Relaxed structures: Zr5C3N2

In Zr5C3N2, one Zr atom in 15 (site 3 of 3) was replaced by Ti, Nb or Mo. All runs used one cell of 30 atoms, in which the atoms and the lattice relaxed.

Zr5C3N2 (C2/m), relaxed in r2SCAN:
{"group": "C2/m", "cell": {"a": 5.708, "b": 3.297, "c": 13.617, "beta": 98.02}, "sites": [["C", "2d", 0, 0.5, 0.5], ["C", "4i", 0.2011, 0.5, 0.1034], ["N", "4i", 0.1002, 0, 0.3008], ["Zr", "2a", 0, 0, 0], ["Zr", "4i", 0.1007, 0.5, 0.8014], ["Zr", "4i", 0.1993, 0, 0.5983]]}

Zr5C3N2 (C2/m), relaxed in PBEsol:
{"group": "C2/m", "cell": {"a": 5.663, "b": 3.271, "c": 13.501, "beta": 98.04}, "sites": [["C", "2d", 0, 0.5, 0.5], ["C", "4i", 0.201, 0.5, 0.1031], ["N", "4i", 0.1002, 0, 0.3007], ["Zr", "2a", 0, 0, 0], ["Zr", "4i", 0.1004, 0.5, 0.8009], ["Zr", "4i", 0.1995, 0, 0.5986]]}

Zr5C3N2 (C2/m), relaxed in HSE06:
{"group": "C2/m", "cell": {"a": 5.681, "b": 3.281, "c": 13.551, "beta": 98.01}, "sites": [["C", "2d", 0, 0.5, 0.5], ["C", "4i", 0.2011, 0.5, 0.1034], ["N", "4i", 0.1002, 0, 0.3008], ["Zr", "2a", 0, 0, 0], ["Zr", "4i", 0.1006, 0.5, 0.8014], ["Zr", "4i", 0.1993, 0, 0.5983]]}

Zr5C3N2 (C2/m), relaxed in HSEsol:
{"group": "C2/m", "cell": {"a": 5.65, "b": 3.264, "c": 13.477, "beta": 98.02}, "sites": [["C", "2d", 0, 0.5, 0.5], ["C", "4i", 0.2011, 0.5, 0.1034], ["N", "4i", 0.1002, 0, 0.3008], ["Zr", "2a", 0, 0, 0], ["Zr", "4i", 0.1005, 0.5, 0.8011], ["Zr", "4i", 0.1994, 0, 0.5984]]}

Ti substituting for Zr (site 3 of 3) in Zr5C3N2 (C2/m), 1 in 15, relaxed in r2SCAN:
30
Lattice="0.0013 5.6848 -0.0003 -4.9212 2.8413 -0.0007 -1.639 0.9463 13.4276" pbc="T T T"
Zr -4.922 2.842 0.024
Zr -1.639 2.843 0.024
Zr -3.28 5.683 0.024
C -1.688 0.974 1.429
C -3.281 3.735 1.428
C -4.874 6.658 1.427
Ti -3.282 1.895 2.581
Zr -4.921 4.736 2.692
Zr -1.64 4.737 2.692
N -4.906 2.832 4.011
N -1.655 2.834 4.012
N -3.28 5.701 4.012
Zr -1.651 0.953 5.365
Zr -3.279 3.774 5.365
Zr -4.907 6.637 5.365
C -3.28 1.894 6.695
C -4.92 4.736 6.697
C -1.639 4.736 6.697
Zr -4.922 2.842 8.023
Zr -1.638 2.843 8.024
Zr -3.28 5.682 8.024
N -1.64 0.947 9.39
N -3.278 3.788 9.389
N -4.919 6.63 9.389
Zr -3.28 1.894 10.77
Zr -4.919 4.734 10.769
Zr -1.637 4.736 10.769
C -4.92 2.84 12.057
C -1.639 2.841 12.057
C -3.279 5.684 12.057

Ti substituting for Zr (site 3 of 3) in Zr5C3N2 (C2/m), 1 in 15, relaxed in PBEsol:
30
Lattice="0.0015 5.64 0.0002 -4.8821 2.8187 0.0004 -1.6282 0.94 13.313" pbc="T T T"
Zr -4.884 2.82 0.026
Zr -1.625 2.821 0.026
Zr -3.254 5.637 0.026
C -1.674 0.966 1.413
C -3.254 3.707 1.413
C -4.836 6.605 1.413
Ti -3.256 1.88 2.578
Zr -4.883 4.699 2.673
Zr -1.627 4.7 2.673
N -4.862 2.807 3.974
N -1.648 2.808 3.974
N -3.254 5.663 3.974
Zr -1.638 0.946 5.314
Zr -3.254 3.747 5.315
Zr -4.87 6.585 5.315
C -3.255 1.879 6.638
C -4.882 4.699 6.64
C -1.627 4.7 6.64
Zr -4.883 2.819 7.96
Zr -1.627 2.82 7.961
Zr -3.254 5.639 7.961
N -1.628 0.94 9.31
N -3.254 3.76 9.31
N -4.881 6.578 9.311
Zr -3.256 1.88 10.672
Zr -4.882 4.697 10.671
Zr -1.625 4.7 10.671
C -4.882 2.819 11.961
C -1.628 2.82 11.96
C -3.254 5.64 11.96

Ti substituting for Zr (site 3 of 3) in Zr5C3N2 (C2/m), 1 in 15, relaxed in HSE06:
30
Lattice="0.0012 5.6566 -0.0005 -4.897 2.8273 -0.001 -1.6302 0.9412 13.3625" pbc="T T T"
Zr -4.898 2.828 0.022
Zr -1.63 2.829 0.023
Zr -3.264 5.654 0.023
C -1.683 0.972 1.424
C -3.264 3.713 1.422
C -4.846 6.627 1.422
Ti -3.266 1.886 2.567
Zr -4.897 4.713 2.679
Zr -1.632 4.714 2.68
N -4.878 2.817 3.989
N -1.65 2.818 3.99
N -3.264 5.676 3.99
Zr -1.643 0.948 5.34
Zr -3.263 3.756 5.34
Zr -4.883 6.604 5.339
C -3.264 1.884 6.663
C -4.895 4.712 6.664
C -1.63 4.713 6.664
Zr -4.897 2.827 7.984
Zr -1.63 2.828 7.985
Zr -3.263 5.654 7.984
N -1.631 0.942 9.345
N -3.262 3.769 9.344
N -4.894 6.597 9.344
Zr -3.263 1.884 10.717
Zr -4.894 4.71 10.716
Zr -1.628 4.713 10.717
C -4.895 2.826 11.999
C -1.63 2.827 12
C -3.262 5.655 11.999

Ti substituting for Zr (site 3 of 3) in Zr5C3N2 (C2/m), 1 in 15, relaxed in HSEsol:
30
Lattice="0.0012 5.6263 -0.0004 -4.8707 2.8121 -0.0008 -1.622 0.9365 13.2866" pbc="T T T"
Zr -4.872 2.813 0.024
Zr -1.621 2.814 0.024
Zr -3.247 5.624 0.024
C -1.674 0.967 1.416
C -3.247 3.693 1.415
C -4.82 6.592 1.415
Ti -3.248 1.875 2.563
Zr -4.871 4.687 2.666
Zr -1.623 4.689 2.667
N -4.849 2.8 3.964
N -1.644 2.801 3.965
N -3.246 5.65 3.965
Zr -1.634 0.943 5.306
Zr -3.245 3.736 5.306
Zr -4.857 6.569 5.306
C -3.246 1.874 6.625
C -4.869 4.687 6.625
C -1.622 4.688 6.626
Zr -4.871 2.812 7.94
Zr -1.622 2.813 7.942
Zr -3.246 5.624 7.941
N -1.623 0.937 9.292
N -3.245 3.749 9.291
N -4.868 6.561 9.291
Zr -3.247 1.874 10.653
Zr -4.869 4.685 10.652
Zr -1.62 4.688 10.652
C -4.869 2.811 11.932
C -1.622 2.812 11.933
C -3.245 5.625 11.932

Nb substituting for Zr (site 3 of 3) in Zr5C3N2 (C2/m), 1 in 15, relaxed in r2SCAN:
30
Lattice="-0.0003 5.6945 -0.0019 -4.932 2.8475 -0.0037 -1.6364 0.9448 13.4299" pbc="T T T"
Zr -0.007 0.004 0.014
Zr -1.637 2.852 0.012
Zr -3.289 5.686 0.01
C -1.684 0.972 1.418
C -3.288 3.752 1.415
C -4.894 6.666 1.413
Nb -3.29 1.9 2.569
Zr -4.932 4.746 2.697
Zr -1.644 4.745 2.699
N -4.929 2.846 4.012
N -1.643 2.846 4.014
N -3.287 5.694 4.012
Zr -1.647 0.951 5.38
Zr -3.282 3.783 5.378
Zr -4.918 6.646 5.377
C -3.283 1.896 6.698
C -4.928 4.744 6.702
C -1.641 4.742 6.703
Zr -4.93 2.846 8.028
Zr -1.64 2.846 8.028
Zr -3.285 5.692 8.026
N -1.639 0.946 9.392
N -3.281 3.793 9.39
N -4.925 6.639 9.389
Zr -3.281 1.894 10.769
Zr -4.925 4.742 10.767
Zr -1.637 4.742 10.769
C -4.925 2.843 12.048
C -3.281 5.691 12.05
C -1.638 2.843 12.052

Nb substituting for Zr (site 3 of 3) in Zr5C3N2 (C2/m), 1 in 15, relaxed in PBEsol:
30
Lattice="-0.0005 5.6501 -0.0015 -4.8939 2.8255 -0.003 -1.6252 0.9383 13.3093" pbc="T T T"
Zr -0.007 0.004 0.015
Zr -1.625 2.829 0.013
Zr -3.263 5.642 0.012
C -1.669 0.963 1.401
C -3.263 3.725 1.398
C -4.858 6.613 1.397
Nb -3.264 1.884 2.572
Zr -4.893 4.709 2.676
Zr -1.631 4.708 2.677
N -4.886 2.821 3.973
N -1.637 2.821 3.975
N -3.262 5.657 3.974
Zr -1.634 0.943 5.325
Zr -3.259 3.757 5.324
Zr -4.883 6.594 5.323
C -3.259 1.882 6.637
C -4.89 4.708 6.641
C -1.629 4.706 6.643
Zr -4.892 2.824 7.961
Zr -1.628 2.824 7.961
Zr -3.26 5.648 7.959
N -1.628 0.94 9.308
N -3.257 3.764 9.307
N -4.889 6.588 9.306
Zr -3.258 1.881 10.664
Zr -4.889 4.705 10.662
Zr -1.626 4.706 10.664
C -4.888 2.822 11.948
C -3.257 5.648 11.949
C -1.626 2.822 11.95

Nb substituting for Zr (site 3 of 3) in Zr5C3N2 (C2/m), 1 in 15, relaxed in HSE06:
30
Lattice="-0.0004 5.666 -0.0022 -4.9075 2.8334 -0.0044 -1.6269 0.9393 13.3639" pbc="T T T"
Zr -0.007 0.004 0.014
Zr -1.628 2.838 0.012
Zr -3.272 5.657 0.01
C -1.677 0.968 1.412
C -3.272 3.731 1.408
C -4.868 6.634 1.406
Nb -3.275 1.891 2.556
Zr -4.907 4.722 2.683
Zr -1.636 4.721 2.685
N -4.902 2.83 3.989
N -1.637 2.831 3.992
N -3.27 5.668 3.99
Zr -4.893 6.612 5.35
Zr -1.637 0.945 5.354
Zr -3.265 3.764 5.352
C -3.266 1.886 6.664
C -4.902 4.72 6.667
C -1.632 4.718 6.669
Zr -4.905 2.832 7.988
Zr -1.631 2.831 7.988
Zr -3.268 5.663 7.986
N -1.63 0.941 9.347
N -3.264 3.773 9.345
N -4.9 6.606 9.342
Zr -3.264 1.884 10.717
Zr -4.9 4.717 10.714
Zr -1.628 4.717 10.716
C -4.899 2.828 11.989
C -1.628 2.828 11.993
C -3.264 5.662 11.991

Nb substituting for Zr (site 3 of 3) in Zr5C3N2 (C2/m), 1 in 15, relaxed in HSEsol:
30
Lattice="-0.0005 5.6362 -0.0022 -4.8819 2.8185 -0.0043 -1.6185 0.9344 13.2862" pbc="T T T"
Zr -0.007 0.004 0.015
Zr -1.62 2.823 0.013
Zr -3.255 5.628 0.01
C -1.667 0.963 1.403
C -3.255 3.713 1.399
C -4.843 6.599 1.397
Nb -3.257 1.881 2.553
Zr -4.881 4.697 2.669
Zr -1.627 4.696 2.671
N -4.874 2.814 3.965
N -1.631 2.814 3.968
N -3.253 5.641 3.966
Zr -1.628 0.94 5.319
Zr -3.248 3.745 5.317
Zr -4.868 6.577 5.315
C -3.249 1.876 6.625
C -4.877 4.695 6.628
C -1.623 4.694 6.631
Zr -4.879 2.817 7.944
Zr -1.623 2.816 7.944
Zr -3.251 5.633 7.942
N -1.622 0.936 9.292
N -3.247 3.753 9.29
N -4.874 6.571 9.288
Zr -3.247 1.874 10.65
Zr -4.874 4.692 10.647
Zr -1.619 4.693 10.649
C -4.874 2.814 11.921
C -1.62 2.813 11.925
C -3.247 5.632 11.922

Mo substituting for Zr (site 3 of 3) in Zr5C3N2 (C2/m), 1 in 15, relaxed in r2SCAN:
30
Lattice="0.0001 5.69 -0.0019 -4.9275 2.8449 -0.0038 -1.6348 0.9438 13.3999" pbc="T T T"
Zr -0.015 0.008 0.041
Zr -1.629 2.854 0.042
Zr -3.286 5.673 0.04
C -1.68 0.97 1.415
C -3.286 3.754 1.409
C -4.894 6.658 1.407
Mo -3.295 1.902 2.49
Zr -4.925 4.74 2.706
Zr -1.64 4.741 2.708
N -4.953 2.859 4.004
N -1.61 2.863 4.008
N -3.284 5.653 4.006
Zr -4.905 6.644 5.349
Zr -1.648 0.952 5.353
Zr -3.279 3.772 5.351
C -3.279 1.893 6.673
C -4.922 4.74 6.68
C -1.638 4.738 6.682
Zr -4.926 2.844 8.011
Zr -1.636 2.844 8.007
Zr -3.281 5.684 8.005
N -1.638 0.946 9.372
N -3.278 3.789 9.371
N -4.92 6.634 9.369
Zr -3.276 1.892 10.754
Zr -4.921 4.742 10.752
Zr -1.639 4.736 10.754
C -4.921 2.841 12.028
C -1.636 2.841 12.021
C -3.278 5.686 12.019

Mo substituting for Zr (site 3 of 3) in Zr5C3N2 (C2/m), 1 in 15, relaxed in PBEsol:
30
Lattice="0.0001 5.6445 -0.002 -4.8881 2.8222 -0.0041 -1.6211 0.9359 13.278" pbc="T T T"
Zr -0.014 0.008 0.036
Zr -1.616 2.831 0.037
Zr -3.259 5.628 0.035
C -1.674 0.967 1.405
C -3.259 3.715 1.398
C -4.847 6.609 1.396
Mo -3.268 1.887 2.496
Zr -4.886 4.702 2.687
Zr -1.626 4.703 2.689
N -4.9 2.829 3.959
N -1.61 2.832 3.963
N -3.258 5.623 3.961
Zr -1.635 0.944 5.298
Zr -3.253 3.742 5.296
Zr -4.867 6.59 5.294
C -3.253 1.878 6.611
C -4.883 4.702 6.618
C -1.625 4.7 6.62
Zr -4.885 2.82 7.94
Zr -1.623 2.821 7.937
Zr -3.254 5.64 7.935
N -1.625 0.938 9.288
N -3.251 3.759 9.287
N -4.88 6.58 9.285
Zr -3.251 1.877 10.646
Zr -4.881 4.701 10.643
Zr -1.624 4.699 10.645
C -4.881 2.818 11.928
C -1.623 2.818 11.922
C -3.251 5.641 11.92

Mo substituting for Zr (site 3 of 3) in Zr5C3N2 (C2/m), 1 in 15, relaxed in HSE06:
30
Lattice="0.0005 5.6628 -0.002 -4.9034 2.831 -0.0041 -1.6261 0.9389 13.3206" pbc="T T T"
Zr -0.013 0.008 0.053
Zr -1.62 2.841 0.053
Zr -3.27 5.646 0.051
C -1.663 0.96 1.403
C -3.27 3.749 1.395
C -4.881 6.62 1.393
Mo -3.282 1.895 2.503
Zr -4.9 4.717 2.68
Zr -1.632 4.717 2.682
N -4.932 2.848 3.981
N -1.597 2.852 3.986
N -3.268 5.62 3.984
Zr -1.636 0.945 5.312
Zr -3.261 3.755 5.311
Zr -4.882 6.61 5.309
C -3.263 1.884 6.629
C -4.898 4.716 6.638
C -1.629 4.715 6.64
Zr -4.903 2.831 7.963
Zr -1.625 2.832 7.958
Zr -3.264 5.654 7.956
N -1.629 0.94 9.314
N -3.261 3.77 9.313
N -4.895 6.601 9.311
Zr -3.259 1.881 10.695
Zr -4.896 4.72 10.693
Zr -1.632 4.712 10.695
C -1.627 2.827 11.947
C -3.262 5.658 11.945
C -4.897 2.827 11.958

Mo substituting for Zr (site 3 of 3) in Zr5C3N2 (C2/m), 1 in 15, relaxed in HSEsol:
30
Lattice="0.0003 5.6324 -0.0021 -4.8773 2.8159 -0.0042 -1.6171 0.9336 13.2431" pbc="T T T"
Zr -3.252 5.616 0.049
Zr -0.013 0.008 0.051
Zr -1.612 2.825 0.051
C -1.656 0.956 1.397
C -3.252 3.726 1.389
C -4.853 6.586 1.387
Mo -3.265 1.885 2.501
Zr -4.874 4.692 2.667
Zr -1.623 4.692 2.669
N -4.901 2.83 3.955
N -1.593 2.834 3.96
N -3.251 5.595 3.957
Zr -1.627 0.939 5.277
Zr -3.244 3.735 5.277
Zr -4.856 6.574 5.274
C -3.245 1.874 6.589
C -4.871 4.691 6.599
C -1.621 4.69 6.601
Zr -4.876 2.815 7.918
Zr -1.617 2.816 7.914
Zr -3.247 5.624 7.912
N -1.62 0.935 9.26
N -3.243 3.75 9.259
N -4.869 6.566 9.257
Zr -3.241 1.871 10.627
Zr -4.87 4.694 10.625
Zr -1.622 4.687 10.628
C -4.871 2.812 11.891
C -1.618 2.812 11.88
C -3.244 5.628 11.878
